Relaxed structures: Cmc21 BaZnF4(010) on I4/mmm La2O2Te(103)

3 cells of BaZnF4(010) on 2 of La2O2Te(103), with [100] along [010]; the film is strained by +3.9% and −2.4% in the plane and −0.2% along its normal. The learned potential PET-MAD placed the film on the substrate, for up to three pairs of terminations. DFT then relaxed up to 6 Å on each side of the interface, with the rest of the substrate held and the rest of the film rigid, and the same atoms of each slab alone.

The interface (18 Ba, 72 F, 28 La, 28 O, 14 Te and 18 Zn atoms), relaxed in r2SCAN+rVV10:
178
Lattice="4.113 0 0 0 17.9745 0 0 0 56" pbc="T T F"
O 2.058 4.047 7.529
O 0.001 13.034 7.529
La 2.054 1.771 8.2
La 4.107 4.905 8.229
Te 2.05 7.929 8.196
La 4.11 10.758 8.2
La 2.051 13.893 8.229
Te 4.106 16.917 8.196
O 4.112 2.67 8.944
O 2.056 11.657 8.944
O 2.057 1.33 10.458
O 0.001 10.317 10.458
Te 2.057 5.098 11.139
La 4.111 7.998 11.064
Te 0 14.085 11.139
La 2.054 16.985 11.064
La 4.112 2.172 11.295
La 2.055 11.16 11.295
O 2.056 8.901 11.921
O 0 17.889 11.921
O 0 7.506 13.4
O 2.057 16.493 13.4
Te 2.057 2.307 14.148
La 0 5.225 14.075
Te 0 11.294 14.148
La 2.057 14.212 14.075
La 2.057 8.375 14.22
La 0 17.363 14.22
O 2.057 6.094 14.895
O 0 15.082 14.895
O 0 4.683 16.391
O 2.057 13.67 16.391
La 0 2.402 17.066
Te 0 8.47 17.138
La 2.057 11.389 17.066
Te 2.057 17.458 17.138
La 2.057 5.552 17.211
La 0 14.539 17.211
O 2.057 3.271 17.886
O 0 12.258 17.886
O 0 1.859 19.381
O 2.057 10.846 19.381
Te 0 5.647 20.129
La 2.057 8.565 20.056
Te 2.057 14.634 20.129
La 0 17.553 20.056
La 2.057 2.728 20.202
La 0 11.716 20.202
O 2.057 0.447 20.877
O 0 9.435 20.877
O 2.073 8.031 22.352
O 4.094 16.991 22.379
La 2.112 5.758 22.978
Te 0.046 2.825 23.1
La 4.053 14.719 23.066
La 0.011 8.913 23.211
Te 2.005 11.833 23.188
La 2.039 17.887 23.207
O 0.053 6.604 23.803
O 2 15.584 23.902
O 2.184 5.272 25.323
O 3.98 14.183 25.421
La 2.296 3.015 26.009
Te 0.134 0.016 26.105
La 0.089 6.117 26.085
Te 1.911 8.989 26.074
La 3.872 11.924 26.155
La 1.962 15.11 26.189
O 0.249 3.86 26.661
O 1.792 12.816 26.957
F 2.87 2.652 28.534
F 3.416 14.757 28.466
F 3.412 5.714 28.784
F 3.588 8.497 28.765
F 3.623 11.554 28.773
F 3.039 17.644 29.308
Ba 0.982 1.159 29.408
Ba 1.5 13.024 29.541
Ba 1.458 7.213 29.671
Zn 3.266 4.052 29.878
Zn 3.512 9.99 29.971
Zn 3.384 15.913 30.09
F 1.193 4.057 30.176
F 1.459 9.984 30.281
F 1.315 15.725 30.33
F 3.463 14.036 31.006
F 3.276 2.26 31.078
F 3.458 8.25 31.21
F 3.302 5.193 31.598
F 3.464 11.166 31.624
F 3.406 16.992 31.825
F 1.289 0.887 32.403
F 1.336 6.861 32.476
F 1.379 12.853 32.504
Zn 3.34 0.973 32.617
Zn 3.396 6.965 32.688
Zn 3.438 12.972 32.669
Ba 1.324 4.166 33.382
Ba 1.35 10.19 33.415
Ba 1.332 16.193 33.459
F 3.39 2.573 33.799
F 3.39 8.564 33.799
F 3.39 14.556 33.799
F 3.392 5.782 34.235
F 3.392 11.774 34.235
F 3.392 17.765 34.235
F 1.335 2.789 35.664
F 1.335 8.781 35.664
F 1.335 14.772 35.664
F 1.334 5.566 36.102
F 1.334 11.557 36.102
F 1.334 17.549 36.102
Ba 3.392 1.214 36.438
Ba 3.392 7.205 36.438
Ba 3.392 13.197 36.438
Zn 1.335 3.978 37.269
Zn 1.335 9.97 37.269
Zn 1.335 15.961 37.269
F 3.392 3.878 37.471
F 3.392 9.87 37.471
F 3.392 15.861 37.471
F 1.335 2.048 38.111
F 1.335 8.039 38.111
F 1.335 14.031 38.111
F 1.335 5.049 38.934
F 1.335 11.041 38.934
F 1.335 17.032 38.934
F 3.391 0.887 39.581
F 3.391 6.879 39.581
F 3.391 12.87 39.581
Zn 1.335 0.984 39.779
Zn 1.335 6.976 39.779
Zn 1.335 12.967 39.779
Ba 3.392 4.208 40.603
Ba 3.392 10.2 40.603
Ba 3.392 16.191 40.603
F 1.333 2.573 40.944
F 1.333 8.564 40.944
F 1.333 14.556 40.944
F 1.335 5.782 41.38
F 1.335 11.774 41.38
F 1.335 17.765 41.38
F 3.391 2.789 42.809
F 3.391 8.781 42.809
F 3.391 14.772 42.809
F 3.391 5.566 43.248
F 3.391 11.557 43.248
F 3.391 17.549 43.248
Ba 1.335 1.214 43.584
Ba 1.335 7.205 43.584
Ba 1.335 13.197 43.584
Zn 3.391 3.97 44.401
Zn 3.391 9.961 44.401
Zn 3.391 15.953 44.401
F 1.334 3.868 44.635
F 1.334 9.859 44.635
F 1.334 15.851 44.635
F 3.392 2.07 45.291
F 3.392 8.062 45.291
F 3.392 14.053 45.291
F 3.392 5.169 45.967
F 3.392 11.161 45.967
F 3.392 17.152 45.967
F 1.335 0.974 46.775
F 1.335 6.965 46.775
F 1.335 12.957 46.775
Zn 3.389 1.088 47.054
Zn 3.389 7.079 47.054
Zn 3.389 13.071 47.054
Ba 1.33 4.314 47.544
Ba 1.33 10.305 47.544
Ba 1.33 16.297 47.544
F 3.388 2.789 48.009
F 3.388 8.78 48.009
F 3.388 14.772 48.009
F 3.388 5.737 48.479
F 3.388 11.729 48.479
F 3.388 17.72 48.479

The strained slab of Cmc21 BaZnF4(010) alone (18 Ba, 72 F and 18 Zn atoms), relaxed in r2SCAN+rVV10:
108
Lattice="4.113 0 0 0 17.9745 0 0 0 33.6" pbc="T T F"
F 3.388 2.778 6.843
F 3.388 8.77 6.841
F 3.387 14.759 6.843
F 3.389 5.823 7.294
F 3.389 11.814 7.294
F 3.389 17.806 7.295
Ba 1.329 1.351 7.786
Ba 1.329 7.341 7.787
Ba 1.329 13.334 7.787
Zn 3.388 4.126 8.255
Zn 3.388 10.117 8.256
Zn 3.389 16.108 8.256
F 1.332 4.008 8.547
F 1.332 9.997 8.548
F 1.332 15.991 8.549
F 3.389 2.228 9.363
F 3.389 8.219 9.364
F 3.389 14.21 9.363
F 3.388 5.129 10.013
F 3.388 11.12 10.015
F 3.388 17.113 10.013
F 1.335 0.921 10.677
F 1.333 6.912 10.679
F 1.332 12.903 10.677
Zn 3.39 1.025 10.931
Zn 3.388 7.016 10.931
Zn 3.388 13.008 10.931
Ba 1.331 4.243 11.697
Ba 1.33 10.234 11.696
Ba 1.33 16.227 11.698
F 3.389 2.62 12.079
F 3.389 8.611 12.079
F 3.389 14.603 12.079
F 3.39 5.83 12.515
F 3.39 11.821 12.515
F 3.39 17.812 12.515
F 1.333 2.836 13.944
F 1.333 8.828 13.944
F 1.333 14.819 13.944
F 1.333 5.613 14.382
F 1.333 11.604 14.382
F 1.333 17.596 14.382
Ba 3.391 1.261 14.718
Ba 3.391 7.252 14.718
Ba 3.391 13.244 14.718
Zn 1.334 4.026 15.549
Zn 1.334 10.017 15.549
Zn 1.334 16.009 15.549
F 3.39 3.925 15.751
F 3.39 9.917 15.751
F 3.39 15.908 15.751
F 1.334 2.095 16.39
F 1.334 8.086 16.39
F 1.334 14.078 16.39
F 1.334 5.096 17.214
F 1.334 11.088 17.214
F 1.334 17.079 17.214
F 3.39 0.934 17.861
F 3.39 6.926 17.861
F 3.39 12.917 17.861
Zn 1.333 1.031 18.059
Zn 1.333 7.023 18.059
Zn 1.333 13.014 18.059
Ba 3.39 4.255 18.883
Ba 3.39 10.247 18.883
Ba 3.39 16.238 18.883
F 1.332 2.62 19.224
F 1.332 8.611 19.224
F 1.332 14.603 19.224
F 1.334 5.83 19.66
F 1.334 11.821 19.66
F 1.334 17.812 19.66
F 3.39 2.836 21.089
F 3.39 8.828 21.089
F 3.39 14.819 21.089
F 3.389 5.613 21.527
F 3.389 11.604 21.527
F 3.389 17.596 21.527
Ba 1.334 1.261 21.863
Ba 1.334 7.252 21.863
Ba 1.334 13.244 21.863
Zn 3.389 4.017 22.68
Zn 3.389 10.008 22.68
Zn 3.389 16 22.68
F 1.332 3.915 22.915
F 1.332 9.906 22.915
F 1.332 15.898 22.915
F 3.391 2.117 23.57
F 3.391 8.109 23.57
F 3.391 14.1 23.57
F 3.39 5.216 24.247
F 3.39 11.208 24.247
F 3.39 17.2 24.247
F 1.333 1.021 25.054
F 1.333 7.013 25.054
F 1.333 13.004 25.054
Zn 3.388 1.135 25.334
Zn 3.388 7.126 25.334
Zn 3.388 13.118 25.334
Ba 1.329 4.361 25.824
Ba 1.329 10.352 25.824
Ba 1.329 16.344 25.824
F 3.387 2.836 26.288
F 3.387 8.827 26.288
F 3.387 14.819 26.288
F 3.387 5.784 26.759
F 3.387 11.776 26.759
F 3.387 17.767 26.759
